Relaxed structures from a DFT study of As on Hf's site in HfO2 (P21/c)

They can include metastable forms and reference structures, such as a clean host or a free molecule. Learned potentials proposed many of the starting structures, and made any amorphous part.

A periodic cell (AsHf47O96, charge -1), relaxed in HSE06:
144
Lattice="-4.2489 10.3633 -5.2169 4.2489 10.3633 5.2169 11.0918 -5.1816 -5.2374" pbc="T T T"
Hf 7.719 5.404 -8.946
O 6.17 6.516 -7.966
O 6.656 3.846 -7.71
O 6.64 9.024 -7.738
O 8.503 0.922 -7.095
O 3.371 6.058 -7.034
O 8.486 6.055 -7.044
O 8.463 11.227 -7.039
Hf 5.089 4.957 -6.763
Hf 5.086 10.152 -6.761
Hf 7.295 2.378 -6.315
Hf 2.197 7.555 -6.314
Hf 7.321 7.566 -6.329
O 8.999 -1.685 -6.033
O 3.909 3.458 -6.028
O 9.011 3.473 -6.034
O -1.086 8.528 -6.045
O 3.907 8.65 -6.035
O 9.031 8.653 -6.036
O 10.846 -3.869 -5.372
O 10.838 1.262 -5.357
O 5.746 6.443 -5.359
O 10.847 6.428 -5.356
O 5.729 1.253 -5.319
O 0.648 6.425 -5.325
O 0.63 11.619 -5.34
O 5.715 11.622 -5.346
O 10.715 11.498 -5.205
O 6.212 3.925 -5.113
O 1.114 9.114 -5.095
O 6.224 9.115 -5.132
O 11.217 14.4 -5.064
O 8.051 1.705 -4.44
O 2.939 6.909 -4.424
O 8.049 6.901 -4.437
O -2.173 12.069 -4.434
O 2.934 12.093 -4.422
O 8.008 12.107 -4.414
Hf 9.773 -2.372 -4.162
Hf 9.764 2.804 -4.152
Hf 4.662 7.99 -4.156
Hf 9.763 7.993 -4.164
Hf 9.791 13.158 -4.178
Hf 4.643 2.801 -4.143
Hf -0.389 7.999 -4.089
Hf -0.478 13.175 -4.128
Hf 4.648 13.183 -4.133
Hf 6.872 0.209 -3.706
Hf 11.991 0.213 -3.712
Hf 1.77 5.394 -3.697
Hf 6.872 5.398 -3.718
Hf 11.987 5.392 -3.704
Hf 1.77 10.595 -3.695
Hf 6.874 10.587 -3.714
Hf 11.93 10.563 -3.713
Hf 6.888 15.757 -3.708
O 8.582 -0.873 -3.425
O 3.484 4.321 -3.426
O 8.578 4.301 -3.425
O -1.637 9.464 -3.433
O 3.478 9.49 -3.424
O 8.589 9.494 -3.42
O 3.468 14.677 -3.39
O 8.579 14.665 -3.41
O 5.31 6.513 -2.755
O 5.294 1.325 -2.72
O 10.41 1.33 -2.743
O 0.205 6.527 -2.72
O 10.411 6.523 -2.737
O 0.189 11.691 -2.729
O 5.306 11.7 -2.731
O 10.409 11.706 -2.677
O 5.312 16.875 -2.729
O 5.79 -1.335 -2.503
O 5.785 3.84 -2.505
O 10.873 3.845 -2.506
O 0.675 3.879 -2.501
O 0.685 9.036 -2.49
O 5.788 9.023 -2.531
O 10.9 9.039 -2.517
O 0.681 14.198 -2.498
O 5.794 14.207 -2.498
O 2.489 0.833 -1.792
O 7.611 0.879 -1.82
O 2.511 6.06 -1.816
O 7.615 6.05 -1.831
O 12.737 6.063 -1.83
O 2.511 11.237 -1.819
O 7.604 11.216 -1.803
O 2.529 16.44 -1.795
Hf 4.227 -0.194 -1.551
Hf -0.904 4.975 -1.533
Hf 4.224 4.969 -1.534
Hf 9.328 4.969 -1.538
Hf -0.901 10.148 -1.524
Hf 4.226 10.139 -1.536
Hf 9.329 10.149 -1.529
Hf 4.253 15.307 -1.523
Hf -0.864 15.381 -1.518
Hf 1.319 2.379 -1.1
Hf 6.438 2.381 -1.09
Hf 11.549 2.374 -1.098
Hf 11.558 7.548 -1.107
Hf 1.339 7.557 -1.063
Hf 6.442 7.561 -1.112
Hf 1.323 12.737 -1.089
Hf 6.445 12.725 -1.082
As 1.688 17.83 -0.973
O 3.05 3.461 -0.817
O 8.144 3.476 -0.801
O 13.244 3.453 -0.82
O 8.169 8.629 -0.817
O 3.041 8.657 -0.793
O 3.05 13.827 -0.809
O 4.894 6.445 -0.167
O 9.989 6.44 -0.128
O 4.869 11.607 -0.12
O 0.238 3.937 0.101
O 5.345 3.932 0.109
O 10.453 3.932 0.105
O 0.226 9.104 0.111
O 5.38 9.095 0.053
O 10.465 9.107 0.101
O 0.276 14.24 0.114
O 5.36 14.28 0.107
O 2.129 17.215 0.719
O 2.058 6.89 0.791
O 7.181 6.898 0.791
O 12.301 6.902 0.78
O 2.082 12.061 0.791
O 7.175 12.101 0.807
Hf 3.805 7.987 1.108
Hf 8.894 7.98 1.073
Hf 3.778 13.176 1.086
Hf 5.969 5.411 1.505
Hf 5.974 10.549 1.515
O 2.571 4.265 1.813
O 2.517 9.422 1.829
O 7.733 9.5 1.791
O 2.599 14.669 1.805
O 4.343 6.389 2.35
O 4.446 11.749 2.494
O 4.838 9.15 2.565
Hf 3.378 10.106 3.691

A periodic cell (AsHf47O96, net moment 1 μB), relaxed in HSE06:
144
Lattice="-4.2489 10.3633 -5.2169 4.2489 10.3633 5.2169 11.0918 -5.1816 -5.2374" pbc="T T T"
Hf 7.735 5.394 -8.936
O 6.173 6.509 -7.962
O 6.653 3.838 -7.722
O 6.637 9.023 -7.732
O 8.5 0.907 -7.091
O 3.366 6.052 -7.035
O 8.486 6.05 -7.043
O 8.473 11.23 -7.043
Hf 5.088 4.956 -6.759
Hf 5.083 10.152 -6.754
Hf 7.303 2.372 -6.321
Hf 2.195 7.551 -6.318
Hf 7.315 7.561 -6.327
O 9.008 -1.703 -6.035
O 3.901 3.458 -6.028
O 9.014 3.468 -6.029
O -1.201 8.567 -6.019
O 9.024 8.649 -6.037
O 3.895 8.652 -6.029
O 10.849 -3.916 -5.357
O 10.839 1.249 -5.351
O 5.736 6.44 -5.355
O 10.853 6.431 -5.35
O 5.734 1.253 -5.342
O 0.618 6.442 -5.326
O 0.633 11.623 -5.344
O 5.725 11.628 -5.336
O 10.894 11.597 -5.33
O 6.212 3.92 -5.12
O 1.069 9.115 -5.112
O 6.215 9.111 -5.125
O 8.051 1.7 -4.444
O 2.921 6.91 -4.422
O 8.048 6.889 -4.441
O -2.171 12.06 -4.431
O 2.929 12.101 -4.416
O 8.059 12.068 -4.436
Hf 9.769 -2.382 -4.153
Hf 4.654 7.988 -4.15
Hf 9.755 7.981 -4.162
Hf 9.793 13.167 -4.172
Hf 4.641 2.795 -4.15
Hf 9.764 2.8 -4.146
Hf -0.378 8.007 -4.072
Hf -0.476 13.168 -4.133
Hf 4.636 13.195 -4.121
Hf 6.874 0.204 -3.711
Hf 11.984 0.207 -3.709
Hf 1.764 5.39 -3.696
Hf 6.869 5.392 -3.716
Hf 11.998 5.388 -3.697
Hf 11.945 10.538 -3.708
Hf 1.768 10.599 -3.695
Hf 6.872 10.584 -3.712
Hf 6.881 15.755 -3.705
O 8.582 -0.88 -3.421
O 3.475 4.31 -3.429
O 8.577 4.291 -3.415
O -1.627 9.466 -3.413
O 3.47 9.493 -3.423
O 8.584 9.48 -3.418
O 3.444 14.701 -3.359
O 8.587 14.66 -3.419
O 5.306 6.508 -2.754
O 5.289 1.314 -2.727
O 10.411 1.328 -2.734
O 0.196 6.523 -2.717
O 10.42 6.515 -2.735
O 0.189 11.687 -2.727
O 5.307 11.705 -2.73
O 10.415 11.687 -2.736
O 5.297 16.873 -2.722
O 5.785 -1.34 -2.502
O 5.78 3.832 -2.51
O 10.889 3.842 -2.502
O 0.665 3.853 -2.501
O 0.693 9.034 -2.487
O 5.78 9.025 -2.521
O 10.906 9.032 -2.519
O 0.676 14.193 -2.501
O 5.77 14.218 -2.486
O 2.493 0.839 -1.798
O 7.612 0.883 -1.822
O 2.499 6.046 -1.814
O 12.746 6.047 -1.823
O 7.618 6.055 -1.834
O 2.508 11.245 -1.817
O 7.611 11.226 -1.815
O 2.431 16.502 -1.756
Hf 4.224 -0.189 -1.557
Hf -0.9 4.965 -1.524
Hf 4.217 4.96 -1.539
Hf 9.33 4.966 -1.537
Hf -0.898 10.148 -1.514
Hf 4.218 10.138 -1.53
Hf 9.326 10.141 -1.535
Hf 4.232 15.323 -1.51
Hf -0.868 15.363 -1.543
Hf 1.318 2.367 -1.091
Hf 6.441 2.381 -1.093
Hf 11.553 2.368 -1.094
Hf 11.562 7.538 -1.105
Hf 1.339 7.553 -1.06
Hf 6.441 7.557 -1.112
Hf 1.319 12.737 -1.087
Hf 6.438 12.723 -1.086
As 1.625 17.851 -0.891
O 3.043 3.452 -0.817
O 8.138 3.488 -0.783
O 13.263 3.458 -0.81
O 3.042 8.646 -0.799
O 8.159 8.637 -0.811
O 3.029 13.85 -0.794
O 4.887 6.444 -0.17
O 9.988 6.433 -0.123
O 4.862 11.615 -0.118
O 0.237 3.918 0.107
O 5.338 3.936 0.105
O 10.458 3.923 0.116
O 0.233 9.1 0.119
O 5.364 9.1 0.079
O 10.464 9.101 0.098
O 0.242 14.268 0.113
O 5.348 14.29 0.103
O 0.23 19.506 0.143
O 2.102 17.267 0.741
O 2.053 6.894 0.797
O 7.176 6.894 0.792
O 12.297 6.896 0.785
O 2.074 12.076 0.799
O 7.173 12.076 0.8
Hf 3.804 7.966 1.105
Hf 8.893 7.976 1.071
Hf 3.782 13.164 1.086
Hf 5.949 5.417 1.494
Hf 5.984 10.54 1.521
O 2.571 4.262 1.812
O 2.588 9.457 1.818
O 7.73 9.488 1.802
O 2.608 14.684 1.797
O 4.33 6.383 2.344
O 4.447 11.702 2.493
O 4.905 9.031 2.659
Hf 3.395 10.094 3.694

A periodic cell (AsHf47O96, net moment 1 μB), relaxed in HSE06:
144
Lattice="-4.2489 10.3633 -5.2169 4.2489 10.3633 5.2169 11.0918 -5.1816 -5.2374" pbc="T T T"
Hf 7.737 5.396 -8.939
O 6.175 6.511 -7.964
O 6.654 3.84 -7.725
O 6.638 9.025 -7.735
O 8.501 0.909 -7.094
O 3.367 6.054 -7.037
O 8.488 6.053 -7.046
O 8.475 11.232 -7.046
Hf 5.089 4.958 -6.761
Hf 5.084 10.154 -6.757
Hf 7.304 2.375 -6.323
Hf 2.197 7.553 -6.321
Hf 7.316 7.563 -6.33
O 9.009 -1.7 -6.038
O 3.902 3.46 -6.031
O 9.015 3.47 -6.032
O -1.2 8.569 -6.022
O 3.897 8.654 -6.032
O 9.025 8.651 -6.039
O 10.85 -3.914 -5.359
O 10.84 1.251 -5.353
O 5.738 6.442 -5.358
O 10.854 6.433 -5.353
O 5.736 1.255 -5.345
O 0.62 6.444 -5.329
O 0.634 11.625 -5.347
O 5.727 11.63 -5.338
O 10.895 11.599 -5.333
O 6.213 3.922 -5.123
O 1.07 9.117 -5.115
O 6.217 9.113 -5.128
O 8.052 1.702 -4.447
O 2.923 6.912 -4.425
O 8.049 6.891 -4.444
O -2.17 12.063 -4.434
O 2.931 12.103 -4.419
O 8.061 12.071 -4.439
Hf 9.77 -2.38 -4.156
Hf 4.642 2.797 -4.153
Hf 4.655 7.99 -4.153
Hf 9.756 7.983 -4.165
Hf 9.795 13.169 -4.175
Hf 9.765 2.802 -4.149
Hf -0.377 8.01 -4.074
Hf -0.475 13.17 -4.135
Hf 4.637 13.197 -4.124
Hf 6.876 0.206 -3.714
Hf 11.985 0.209 -3.712
Hf 1.766 5.392 -3.698
Hf 6.87 5.394 -3.719
Hf 12 5.391 -3.7
Hf 11.947 10.54 -3.711
Hf 1.769 10.601 -3.698
Hf 6.873 10.586 -3.715
Hf 6.882 15.757 -3.708
O 8.583 -0.878 -3.423
O 3.476 4.312 -3.431
O 8.579 4.293 -3.418
O -1.626 9.468 -3.415
O 3.471 9.495 -3.426
O 8.585 9.482 -3.421
O 3.446 14.704 -3.362
O 8.588 14.662 -3.422
O 5.307 6.51 -2.757
O 5.29 1.316 -2.73
O 10.413 1.331 -2.737
O 0.198 6.525 -2.719
O 10.421 6.517 -2.738
O 0.19 11.689 -2.73
O 5.308 11.708 -2.733
O 10.416 11.689 -2.739
O 5.298 16.875 -2.725
O 5.786 -1.338 -2.504
O 5.781 3.834 -2.513
O 10.89 3.845 -2.505
O 0.666 3.855 -2.504
O 0.694 9.036 -2.49
O 5.781 9.027 -2.524
O 10.908 9.034 -2.522
O 0.677 14.195 -2.503
O 5.771 14.221 -2.489
O 2.494 0.841 -1.8
O 7.613 0.885 -1.825
O 2.501 6.048 -1.816
O 12.747 6.05 -1.826
O 7.619 6.057 -1.836
O 2.509 11.247 -1.82
O 7.612 11.228 -1.818
O 2.432 16.505 -1.758
Hf 4.225 -0.187 -1.56
Hf -0.899 4.967 -1.527
Hf 4.219 4.962 -1.542
Hf 9.331 4.968 -1.54
Hf -0.897 10.15 -1.516
Hf 4.219 10.14 -1.533
Hf 9.327 10.143 -1.537
Hf 4.233 15.325 -1.512
Hf -0.867 15.365 -1.546
Hf 1.319 2.369 -1.094
Hf 6.442 2.384 -1.095
Hf 11.555 2.37 -1.097
Hf 11.564 7.54 -1.108
Hf 1.34 7.555 -1.063
Hf 6.442 7.559 -1.115
Hf 1.32 12.739 -1.09
Hf 6.44 12.726 -1.088
As 1.626 17.853 -0.893
O 3.044 3.454 -0.82
O 8.14 3.49 -0.786
O 13.264 3.46 -0.813
O 3.043 8.648 -0.802
O 8.16 8.639 -0.814
O 3.03 13.852 -0.796
O 4.888 6.447 -0.173
O 9.989 6.435 -0.126
O 4.863 11.617 -0.121
O 0.239 3.92 0.104
O 5.34 3.938 0.102
O 10.459 3.925 0.113
O 0.235 9.103 0.116
O 5.365 9.102 0.077
O 10.466 9.104 0.095
O 0.243 14.27 0.11
O 5.349 14.292 0.101
O 0.231 19.509 0.141
O 2.103 17.269 0.739
O 2.054 6.896 0.795
O 7.177 6.896 0.789
O 12.299 6.898 0.782
O 2.075 12.078 0.797
O 7.175 12.079 0.797
Hf 3.805 7.968 1.102
Hf 8.895 7.978 1.069
Hf 3.783 13.166 1.083
Hf 5.951 5.419 1.491
Hf 5.985 10.543 1.518
O 2.573 4.264 1.809
O 2.589 9.459 1.816
O 7.731 9.49 1.799
O 2.609 14.686 1.794
O 4.332 6.385 2.341
O 4.448 11.704 2.49
O 4.906 9.034 2.656
Hf 3.396 10.096 3.692

A periodic cell (AsHf47O96, charge -2, net moment 1 μB), relaxed in HSE06:
144
Lattice="-4.2489 10.3633 -5.2169 4.2489 10.3633 5.2169 11.0918 -5.1816 -5.2374" pbc="T T T"
O 5.975 6.648 -7.799
O 6.502 3.699 -7.68
O 6.706 9.071 -7.738
O 8.474 0.862 -7.052
O 3.313 6.015 -7.018
O 8.489 11.264 -7.049
Hf 5.137 4.987 -6.803
O 8.531 6.084 -6.842
Hf 5.098 10.128 -6.769
Hf 7.284 2.369 -6.34
Hf 2.203 7.548 -6.321
Hf 7.286 7.519 -6.336
O 9.038 3.424 -6.081
O 8.984 -1.68 -6.031
O 3.901 3.482 -6.013
O -1.196 8.629 -6.04
O 3.909 8.631 -6.032
O 9.015 8.67 -6.022
O 10.735 -3.8 -5.491
O 10.85 1.263 -5.356
O 5.717 11.617 -5.351
O 5.733 1.257 -5.35
O 0.62 6.441 -5.335
O 5.727 6.419 -5.276
O 10.877 6.444 -5.321
O 10.857 11.549 -5.343
O 0.613 11.622 -5.33
O 6.235 3.924 -5.099
O 1.116 9.109 -5.122
O 6.202 9.113 -5.122
O 8.044 1.722 -4.417
O 2.922 6.911 -4.412
O 8.002 6.956 -4.356
O 2.916 12.086 -4.419
O 8.03 12.072 -4.44
O -2.17 12.208 -4.354
Hf 4.66 2.82 -4.156
Hf 9.757 2.806 -4.162
Hf -0.431 7.968 -4.151
Hf 9.808 -2.436 -4.127
Hf 4.658 7.981 -4.144
Hf 9.746 7.986 -4.148
As -2.932 10.547 -4.073
Hf -0.422 13.209 -4.123
Hf 4.642 13.162 -4.15
Hf 9.75 13.184 -4.14
Hf 6.893 0.206 -3.708
Hf 11.987 0.22 -3.718
Hf 1.764 5.396 -3.694
Hf 6.861 5.404 -3.7
Hf 11.98 5.401 -3.703
Hf 1.744 10.569 -3.687
Hf 6.868 10.577 -3.72
Hf 11.983 10.571 -3.726
Hf 6.865 15.763 -3.705
O -1.449 9.633 -3.468
O 8.602 -0.884 -3.423
O 3.474 4.312 -3.406
O 8.591 4.328 -3.448
O 3.48 9.501 -3.428
O 8.583 9.499 -3.423
O 3.476 14.682 -3.434
O 8.546 14.678 -3.431
O 10.411 1.34 -2.751
O 10.408 11.621 -2.762
O 5.321 1.331 -2.736
O 0.194 6.509 -2.729
O 5.29 6.523 -2.704
O 10.396 6.507 -2.736
O 0.213 11.73 -2.703
O 5.306 11.694 -2.746
O 5.278 16.883 -2.735
O 5.791 -1.341 -2.511
O 0.674 3.84 -2.495
O 5.777 3.845 -2.498
O 10.878 3.849 -2.522
O 0.705 9.014 -2.499
O 5.787 9.024 -2.514
O 10.895 9.009 -2.521
O 0.686 14.23 -2.491
O 5.768 14.201 -2.511
O 2.54 0.914 -1.839
O 7.615 0.852 -1.81
O 7.592 6.026 -1.785
O 2.499 6.057 -1.807
O 12.711 6.069 -1.843
O 2.509 11.232 -1.81
O 7.613 11.234 -1.823
O 2.496 16.388 -1.795
Hf 4.218 -0.215 -1.537
Hf -0.909 4.957 -1.513
Hf 4.217 4.968 -1.52
Hf 9.326 4.968 -1.54
Hf 9.338 10.15 -1.549
Hf -0.927 10.187 -1.488
Hf 4.226 10.154 -1.543
Hf -0.906 15.325 -1.512
Hf 4.219 15.33 -1.537
Hf 1.309 2.373 -1.094
Hf 6.439 2.362 -1.102
Hf 11.537 2.381 -1.105
Hf 1.321 7.567 -1.089
Hf 6.435 7.558 -1.094
Hf 11.56 7.561 -1.095
Hf 1.331 12.742 -1.077
Hf 6.464 12.753 -1.1
Hf 1.297 17.936 -1.093
O 8.153 3.441 -0.836
O 3.05 3.479 -0.794
O 13.137 3.546 -0.802
O 8.155 8.635 -0.824
O 3.05 8.651 -0.811
O 3.06 13.813 -0.818
O 4.868 6.443 -0.106
O 9.971 6.443 -0.13
O 4.889 11.626 -0.139
O 0.084 19.275 -0.06
O 0.249 3.945 0.107
O 5.376 3.941 0.108
O 10.428 3.931 0.1
O 0.236 9.112 0.119
O 5.36 9.115 0.084
O 10.458 9.115 0.096
O 0.26 14.255 0.117
O 5.357 14.297 0.109
O 2.069 6.923 0.799
O 7.171 6.924 0.809
O 12.273 6.912 0.793
O 2.095 12.069 0.796
O 7.195 12.088 0.781
O 2.055 17.314 0.827
Hf 3.79 8.002 1.077
Hf 8.904 7.992 1.07
Hf 3.799 13.165 1.076
Hf 6.01 5.414 1.531
Hf 6.015 10.586 1.502
O 2.649 4.363 1.791
O 2.606 9.488 1.815
O 7.738 9.502 1.79
O 2.627 14.675 1.792
O 4.444 6.544 2.498
O 4.468 11.692 2.452
O 4.95 9.052 2.673
Hf 3.35 10.144 3.707

A periodic cell (AsHf47O96, charge -3), relaxed in HSE06:
144
Lattice="-4.2489 10.3633 -5.2169 4.2489 10.3633 5.2169 11.0918 -5.1816 -5.2374" pbc="T T T"
O 5.935 6.663 -7.75
O 6.716 9.069 -7.72
O 6.476 3.662 -7.649
O 8.483 0.839 -7.052
O 3.303 5.99 -7
O 8.486 11.243 -7.024
Hf 5.144 4.975 -6.791
Hf 5.1 10.115 -6.756
O 8.478 6.019 -6.747
Hf 7.294 2.342 -6.338
Hf 2.201 7.527 -6.306
Hf 7.279 7.503 -6.323
O 9.053 3.383 -6.098
O -1.172 8.595 -6.064
O 8.957 -1.667 -6.006
O 3.899 3.474 -6.006
O 3.91 8.611 -6.019
O 9.028 8.634 -6.033
O 10.609 -3.768 -5.463
O 5.739 1.238 -5.351
O 10.855 1.25 -5.349
O 0.626 6.412 -5.326
O 10.876 6.422 -5.323
O 10.864 11.527 -5.334
O 0.61 11.606 -5.318
O 5.724 11.603 -5.343
O 5.722 6.398 -5.248
O 6.236 3.904 -5.08
O 1.132 9.09 -5.118
O 6.199 9.097 -5.112
O 8.05 1.708 -4.411
O 2.92 6.887 -4.393
O 2.92 12.066 -4.411
O 8.028 12.066 -4.426
O 7.983 6.969 -4.315
As -2.964 10.558 -4.304
Hf 4.662 2.802 -4.151
Hf 9.767 2.791 -4.165
O -2.225 12.329 -4.216
Hf 9.806 -2.44 -4.102
Hf -0.432 7.966 -4.145
Hf 4.654 7.96 -4.131
Hf 9.749 7.959 -4.144
Hf 4.643 13.145 -4.144
Hf -0.434 13.205 -4.101
Hf 9.752 13.17 -4.119
Hf 6.899 0.192 -3.703
Hf 11.991 0.206 -3.713
Hf 1.757 5.364 -3.671
Hf 6.863 5.388 -3.689
Hf 11.987 5.379 -3.7
Hf 1.734 10.55 -3.68
Hf 6.873 10.559 -3.717
Hf 11.996 10.55 -3.717
Hf 6.866 15.751 -3.694
O 8.598 4.315 -3.451
O -1.429 9.645 -3.546
O 8.602 -0.884 -3.402
O 3.474 4.286 -3.391
O 3.48 9.486 -3.418
O 8.596 9.493 -3.433
O 3.478 14.66 -3.423
O 8.548 14.673 -3.426
O 10.416 11.593 -2.759
O 5.351 1.318 -2.738
O 10.416 1.331 -2.744
O 0.196 6.488 -2.72
O 5.289 6.506 -2.685
O 10.397 6.483 -2.736
O 0.216 11.716 -2.691
O 5.309 11.676 -2.739
O 5.275 16.867 -2.727
O 5.799 -1.357 -2.507
O 0.671 3.787 -2.477
O 5.779 3.831 -2.484
O 10.886 3.833 -2.518
O 0.711 8.992 -2.502
O 5.79 9.008 -2.508
O 10.893 8.982 -2.514
O 0.693 14.214 -2.472
O 5.768 14.185 -2.505
O 2.671 0.995 -1.96
O 7.62 0.839 -1.794
O 2.495 6.033 -1.785
O 7.591 5.998 -1.77
O 12.713 6.05 -1.835
O 2.515 11.217 -1.803
O 7.62 11.216 -1.83
O 2.499 16.36 -1.785
Hf 4.225 -0.231 -1.544
Hf -0.887 4.916 -1.5
Hf 4.213 4.941 -1.502
Hf 9.331 4.95 -1.537
Hf 4.228 10.136 -1.536
Hf 9.344 10.128 -1.548
Hf -0.973 10.179 -1.532
Hf -0.902 15.313 -1.498
Hf 4.221 15.305 -1.521
Hf 6.437 2.346 -1.091
Hf 11.551 2.374 -1.096
Hf 6.433 7.537 -1.086
Hf 11.572 7.541 -1.085
Hf 1.316 7.557 -1.082
Hf 1.334 12.719 -1.061
Hf 6.472 12.734 -1.101
Hf 1.31 17.915 -1.091
Hf 1.356 2.248 -1
O 8.159 3.42 -0.83
O 3.068 3.45 -0.774
O 13.156 3.528 -0.793
O 3.053 8.636 -0.804
O 8.157 8.61 -0.829
O 3.067 13.792 -0.795
O 4.865 6.426 -0.092
O 9.968 6.422 -0.13
O 4.894 11.607 -0.127
O 0.093 19.231 -0.033
O 0.239 3.943 0.126
O 5.392 3.929 0.12
O 10.431 3.917 0.106
O 0.236 9.098 0.116
O 5.365 9.095 0.085
O 10.452 9.102 0.101
O 0.266 14.233 0.13
O 5.365 14.267 0.123
O 7.222 12.05 0.733
O 2.061 6.932 0.817
O 7.175 6.9 0.813
O 12.243 6.922 0.823
O 2.103 12.044 0.809
O 2.067 17.288 0.827
Hf 3.794 7.991 1.091
Hf 8.913 7.968 1.072
Hf 3.817 13.136 1.107
Hf 6.01 5.394 1.54
Hf 6.037 10.575 1.502
O 2.689 4.418 1.787
O 2.621 9.477 1.831
O 7.747 9.469 1.783
O 2.628 14.639 1.806
O 4.454 6.534 2.512
O 4.487 11.636 2.48
O 4.976 9.03 2.68
Hf 3.388 10.144 3.727

A periodic cell (AsHf47O96, charge -4, net moment 1 μB), relaxed in HSE06:
144
Lattice="-4.2489 10.3633 -5.2169 4.2489 10.3633 5.2169 11.0918 -5.1816 -5.2374" pbc="T T T"
O 5.992 6.64 -7.794
O 6.475 3.697 -7.655
O 6.71 9.063 -7.743
O 8.482 0.839 -7.062
O 3.318 6.015 -7.014
O 8.49 11.252 -7.038
Hf 5.153 4.99 -6.792
Hf 5.096 10.12 -6.774
O 8.304 5.94 -6.478
Hf 7.349 2.386 -6.356
Hf 2.186 7.544 -6.317
Hf 7.232 7.542 -6.294
O -1.117 8.41 -6.214
O 9.021 8.61 -6.053
O 8.988 -1.688 -6.014
O 3.899 3.477 -6.018
O 3.913 8.619 -6.03
O 8.953 3.468 -5.802
O 10.758 -3.812 -5.496
O 5.756 1.273 -5.374
O 10.837 1.258 -5.351
O 10.821 11.554 -5.362
O 0.661 6.369 -5.347
O 5.693 6.434 -5.257
O 10.843 6.416 -5.327
O 0.634 11.64 -5.346
O 5.74 11.616 -5.341
O 6.224 3.937 -5.087
O 1.12 9.081 -5.13
O 6.197 9.128 -5.121
O 8.051 1.677 -4.383
O 2.918 6.919 -4.401
O 2.919 12.076 -4.423
O 8.047 12.106 -4.416
O -2.161 12.287 -4.432
Hf 4.68 2.816 -4.158
O 7.921 7.077 -4.204
Hf -0.486 7.912 -4.176
Hf 4.638 13.141 -4.152
Hf -0.419 13.24 -4.158
Hf 9.839 -2.469 -4.13
Hf 9.761 2.805 -4.087
Hf 4.644 7.987 -4.137
Hf 9.738 7.951 -4.142
Hf 9.816 13.218 -4.142
As -1.992 10.374 -4.013
Hf 6.887 0.192 -3.698
Hf 11.985 0.224 -3.725
Hf 1.766 5.385 -3.698
Hf 6.879 5.411 -3.7
Hf 11.971 5.375 -3.721
Hf 11.985 10.542 -3.747
Hf 1.695 10.556 -3.686
Hf 6.893 10.591 -3.715
Hf 6.873 15.761 -3.69
O 8.629 9.553 -3.458
O 3.491 14.678 -3.472
O 8.602 -0.914 -3.409
O 3.495 4.328 -3.432
O 8.59 4.34 -3.374
O 3.47 9.51 -3.434
O 8.56 14.688 -3.437
O -1.836 8.594 -2.928
O 10.441 11.62 -2.789
O 5.319 1.327 -2.736
O 10.426 1.315 -2.716
O 0.209 6.485 -2.733
O 5.301 6.532 -2.703
O 10.393 6.483 -2.729
O 5.317 11.692 -2.742
O 0.204 11.775 -2.719
O 5.278 16.88 -2.739
O 5.78 -1.346 -2.501
O 0.676 3.839 -2.502
O 5.789 3.846 -2.507
O 10.888 3.841 -2.482
O 5.789 9.035 -2.52
O 10.889 8.975 -2.518
O 0.694 9.056 -2.529
O 0.682 14.243 -2.502
O 5.765 14.196 -2.5
O 2.481 16.329 -1.869
O 7.62 0.837 -1.8
O 2.485 0.866 -1.813
O 2.505 6.075 -1.814
O 12.72 6.058 -1.847
O 2.506 11.238 -1.826
O 7.62 11.225 -1.811
O 7.569 5.993 -1.729
Hf -1.162 10.124 -1.562
Hf 4.215 10.156 -1.557
Hf 9.365 10.162 -1.56
Hf 4.15 -0.259 -1.465
Hf -0.905 4.946 -1.513
Hf 4.224 4.988 -1.544
Hf 9.324 4.966 -1.504
Hf -0.909 15.307 -1.516
Hf 4.2 15.31 -1.543
Hf 6.438 2.349 -1.112
Hf 1.305 2.375 -1.081
Hf 11.566 2.382 -1.076
Hf 11.577 7.543 -1.093
Hf 1.284 7.597 -1.106
Hf 6.447 7.569 -1.102
Hf 1.289 12.708 -1.088
Hf 6.466 12.755 -1.091
Hf 1.291 17.89 -1.127
O 3.071 3.497 -0.851
O 8.175 3.407 -0.838
O 13.188 3.54 -0.795
O 8.173 8.636 -0.843
O 3.038 8.657 -0.821
O 3.038 13.799 -0.821
O 4.871 6.452 -0.117
O 9.979 6.452 -0.116
O 4.889 11.61 -0.148
O 0.185 19.312 -0.047
O 5.39 3.947 0.081
O 10.438 3.931 0.117
O 0.251 3.951 0.104
O 5.357 9.112 0.07
O 10.461 9.117 0.099
O 0.244 14.245 0.106
O 5.349 14.255 0.115
O 0.256 9.052 0.156
O 2.125 17.052 0.629
O 2.066 6.917 0.786
O 12.289 6.898 0.793
O 7.167 6.951 0.81
O 2.084 12.033 0.773
O 7.191 12.097 0.795
Hf 3.779 8.003 1.065
Hf 8.903 8.006 1.085
Hf 3.785 13.146 1.07
Hf 6.017 5.41 1.501
Hf 6.013 10.578 1.492
O 2.651 4.384 1.776
O 2.608 9.478 1.819
O 7.749 9.536 1.773
O 2.599 14.6 1.83
O 4.457 11.682 2.436
O 4.432 6.536 2.481
O 4.951 9.042 2.65
Hf 3.392 10.148 3.723
